Relaxed structures: Cmcm CaSO4(001) on Fd-3m Si(111)

3 cells of CaSO4(001) on 5 of Si(111), with [100] along [1-21]; the film is strained by +3.6% and −4.2% in the plane and −0.3% along its normal. The learned potential PET-MAD placed the film on the substrate, for up to three pairs of terminations. DFT then relaxed up to 6 Å on each side of the interface, with the rest of the substrate held and the rest of the film rigid, and the same atoms of each slab alone.

The interface (18 Ca, 5 H, 72 O, 18 S and 80 Si atoms), relaxed in r2SCAN+rVV10:
193
Lattice="0 6.6516 0 -9.6007 -3.3258 0 0 0 60.48" pbc="T T F"
H -9.589 -3.32 7.362
H -7.669 0.006 7.362
H -3.829 0.006 7.362
H -5.749 3.332 7.362
H -1.909 3.332 7.362
Si -9.592 -3.322 8.856
Si -7.672 0.004 8.856
Si -3.832 0.004 8.856
Si -5.752 3.33 8.856
Si -1.911 3.33 8.856
Si -7.673 -2.215 9.612
Si -9.593 1.111 9.612
Si -5.753 1.111 9.612
Si -1.913 1.111 9.612
Si -3.833 4.437 9.612
Si -7.671 -2.214 11.961
Si -9.591 1.112 11.961
Si -5.751 1.112 11.961
Si -1.911 1.112 11.961
Si -3.831 4.438 11.961
Si -9.591 -1.106 12.74
Si -5.751 -1.106 12.74
Si -7.671 2.22 12.74
Si -3.831 2.22 12.74
Si -1.911 5.546 12.74
Si -5.76 -1.109 15.087
Si -7.681 2.217 15.087
Si -3.84 2.217 15.087
Si 0 2.217 15.087
Si -1.92 5.543 15.087
Si -7.681 0 15.871
Si -3.84 0 15.871
Si 0 0 15.871
Si -5.76 3.326 15.871
Si -1.92 3.326 15.871
Si -7.681 0 18.223
Si -3.84 0 18.223
Si 0 0 18.223
Si -5.76 3.326 18.223
Si -1.92 3.326 18.223
Si -7.681 -2.217 19.007
Si -5.76 1.109 19.007
Si -1.92 1.109 19.007
Si -3.84 4.434 19.007
Si 0 4.434 19.007
Si -7.681 -2.217 21.358
Si -5.76 1.109 21.358
Si -1.92 1.109 21.358
Si -3.84 4.434 21.358
Si 0 4.434 21.358
Si -5.76 -1.109 22.142
Si -7.681 2.217 22.142
Si -3.84 2.217 22.142
Si 0 2.217 22.142
Si -1.92 5.543 22.142
Si -5.76 -1.109 24.494
Si -7.681 2.217 24.494
Si -3.84 2.217 24.494
Si 0 2.217 24.494
Si -1.92 5.543 24.494
Si -7.681 0 25.278
Si -3.84 0 25.278
Si 0 0 25.278
Si -5.76 3.326 25.278
Si -1.92 3.326 25.278
Si -3.816 -0.018 27.618
Si -9.581 3.32 27.626
Si -5.761 3.314 27.635
Si -1.906 3.334 27.634
Si -7.672 0.021 27.662
Si -7.666 -2.208 28.409
Si -5.708 1.098 28.433
Si -1.902 1.106 28.361
Si -3.853 4.417 28.408
Si -9.599 1.124 28.464
Si -1.802 1.042 30.683
Si -7.77 -2.195 30.772
Si -5.697 1.139 30.841
Si -0.071 4.444 30.833
Si -3.788 4.496 30.776
Si -7.665 2.219 31.391
Si -3.653 2.237 31.409
Si -5.811 -1.13 31.459
Si -0.028 2.238 31.645
Si -1.973 5.597 31.738
O -3.061 2.262 33.204
O -5.799 -1.121 33.323
O -9.19 2.355 33.67
O -7.629 0.102 34.436
O -7.646 -2.236 34.519
S -6.76 -1.072 34.519
S -3.808 2.245 34.525
Ca -3.467 -1.092 34.559
O -4.648 1.042 34.572
Ca -0.417 2.212 34.563
Ca -6.961 2.257 34.587
O -4.676 3.429 34.591
O -1.289 4.369 34.861
S -0.422 5.575 34.855
O -1.338 0.086 34.992
O -2.794 2.253 35.583
O -5.877 -1.05 35.686
O -9.078 2.195 35.997
O -3.292 -1.118 36.902
O -6.445 2.216 36.892
O -0.05 2.221 36.892
Ca -2.393 2.209 38.036
O -7.876 -2.287 38.078
S -8.775 -1.111 38.08
Ca -5.584 -1.111 38.064
O -7.873 0.062 38.088
O -1.502 0.065 38.078
O -4.678 1.036 38.081
S -5.576 2.214 38.078
O -4.679 3.392 38.085
O -1.504 4.353 38.074
S -2.391 5.535 38.075
Ca -8.758 2.213 38.175
O -3.258 -1.115 39.266
O -6.459 2.211 39.266
O -0.058 2.211 39.266
O -5.924 -1.128 40.392
O -9.124 2.198 40.392
O -2.724 2.198 40.392
O -7.719 -2.316 41.568
S -6.818 -1.141 41.566
Ca -3.623 -1.144 41.567
O -7.716 0.027 41.564
O -1.316 0.027 41.564
O -4.519 1.009 41.568
Ca -6.823 2.182 41.567
S -3.618 2.185 41.566
Ca -0.423 2.182 41.567
O -4.516 3.353 41.564
O -1.318 4.335 41.568
S -0.418 5.511 41.566
O -5.923 -1.132 42.741
O -9.123 2.194 42.741
O -2.723 2.194 42.741
O -3.258 -1.11 43.867
O -6.458 2.216 43.867
O -0.058 2.216 43.867
O -7.865 -2.269 45.043
S -8.765 -1.102 45.042
Ca -5.561 -1.097 45.042
O -7.865 0.074 45.043
O -1.465 0.075 45.043
O -4.665 1.057 45.043
Ca -8.761 2.228 45.042
S -5.564 2.224 45.042
Ca -2.36 2.228 45.042
O -4.665 3.4 45.043
O -1.465 4.383 45.043
S -2.364 5.55 45.042
O -3.258 -1.115 46.217
O -6.459 2.211 46.217
O -0.058 2.211 46.217
O -5.924 -1.128 47.343
O -9.124 2.198 47.343
O -2.724 2.198 47.343
O -7.706 -2.301 48.514
S -6.814 -1.125 48.52
Ca -3.601 -1.123 48.526
O -7.701 0.055 48.515
O -1.3 0.055 48.515
O -4.506 1.025 48.514
Ca -6.801 2.203 48.526
S -3.614 2.201 48.52
Ca -0.4 2.203 48.526
O -4.501 3.381 48.515
O -1.306 4.35 48.514
S -0.413 5.527 48.52
O -5.939 -1.127 49.711
O -9.14 2.199 49.711
O -2.739 2.199 49.711
O -3.26 -1.117 50.803
O -6.46 2.209 50.803
O -0.06 2.209 50.803
Ca -5.58 -1.118 51.969
Ca -8.78 2.208 51.969
Ca -2.379 2.208 51.969
O -7.936 -2.291 52.072
S -8.85 -1.117 52.052
O -7.933 0.055 52.07
O -1.532 0.055 52.07
O -4.736 1.035 52.072
S -5.649 2.209 52.052
O -4.733 3.38 52.07
O -1.535 4.36 52.072
S -2.449 5.534 52.052
O -3.372 -1.115 53.181
O -6.572 2.21 53.181
O -0.172 2.21 53.181

The strained slab of Cmcm CaSO4(001) alone (18 Ca, 72 O and 18 S atoms), relaxed in r2SCAN+rVV10:
108
Lattice="0 6.6516 0 -9.6007 -3.3258 0 0 0 33.6" pbc="T T F"
O -5.178 -1.113 6.923
O -8.378 2.214 6.923
O -1.978 2.215 6.923
O -7.013 -2.285 8.041
O -7.012 0.062 8.039
O -0.612 0.062 8.04
O -3.811 1.039 8.04
O -3.813 3.386 8.041
O -0.612 4.367 8.04
Ca -9.369 -1.111 8.138
S -6.096 -1.112 8.056
S -9.296 2.215 8.056
Ca -6.169 2.215 8.138
S -2.895 2.214 8.056
Ca -2.969 5.539 8.138
O -5.282 -1.111 9.301
O -8.481 2.215 9.3
O -2.081 2.214 9.301
O -9.018 -1.108 10.394
O -5.818 2.217 10.394
O -2.618 5.543 10.394
O -7.251 -2.289 11.586
S -8.141 -1.108 11.583
Ca -4.96 -1.11 11.582
O -7.249 0.07 11.585
O -0.848 0.07 11.585
O -4.051 1.037 11.586
Ca -8.16 2.216 11.582
S -4.941 2.217 11.583
Ca -1.759 2.216 11.582
O -4.049 3.396 11.585
O -0.851 4.363 11.586
S -1.74 5.543 11.583
O -9.027 -1.107 12.761
O -5.827 2.219 12.761
O -2.627 5.545 12.761
O -5.293 -1.12 13.887
O -8.493 2.206 13.887
O -2.092 2.206 13.887
O -7.087 -2.308 15.063
Ca -9.392 -1.136 15.062
S -6.187 -1.133 15.062
O -7.085 0.035 15.059
O -0.684 0.035 15.059
O -3.887 1.018 15.063
S -9.387 2.193 15.062
Ca -6.192 2.19 15.062
S -2.986 2.193 15.062
O -3.884 3.361 15.059
O -0.687 4.343 15.063
Ca -2.991 5.516 15.062
O -5.292 -1.124 16.236
O -8.492 2.202 16.236
O -2.091 2.202 16.236
O -9.027 -1.102 17.363
O -5.827 2.224 17.363
O -2.627 5.55 17.363
O -7.234 -2.261 18.538
S -8.133 -1.094 18.538
Ca -4.929 -1.089 18.537
O -7.234 0.082 18.538
O -0.833 0.082 18.538
O -4.034 1.065 18.538
Ca -8.129 2.236 18.537
S -4.933 2.232 18.538
Ca -1.729 2.236 18.537
O -4.034 3.408 18.538
O -0.834 4.391 18.538
S -1.733 5.558 18.538
O -9.027 -1.107 19.712
O -5.827 2.219 19.712
O -2.627 5.545 19.712
O -5.293 -1.12 20.838
O -8.493 2.206 20.838
O -2.092 2.206 20.838
O -7.075 -2.293 22.009
Ca -9.37 -1.115 22.021
S -6.182 -1.117 22.015
O -7.069 0.063 22.01
O -0.669 0.063 22.01
O -3.874 1.033 22.009
S -9.383 2.209 22.015
Ca -6.17 2.211 22.021
S -2.982 2.209 22.015
O -3.869 3.389 22.01
O -0.674 4.358 22.009
Ca -2.969 5.536 22.021
O -5.308 -1.119 23.206
O -8.508 2.207 23.206
O -2.108 2.207 23.206
O -9.029 -1.109 24.298
O -5.829 2.217 24.298
O -2.628 5.543 24.298
S -8.218 -1.109 25.547
Ca -4.948 -1.11 25.465
Ca -8.148 2.216 25.465
S -5.018 2.217 25.547
Ca -1.748 2.216 25.465
S -1.818 5.542 25.547
O -7.304 -2.283 25.567
O -7.301 0.063 25.566
O -0.901 0.063 25.566
O -4.104 1.043 25.567
O -4.101 3.388 25.566
O -0.904 4.368 25.567
O -9.141 -1.107 26.676
O -5.941 2.218 26.676
O -2.741 5.544 26.676
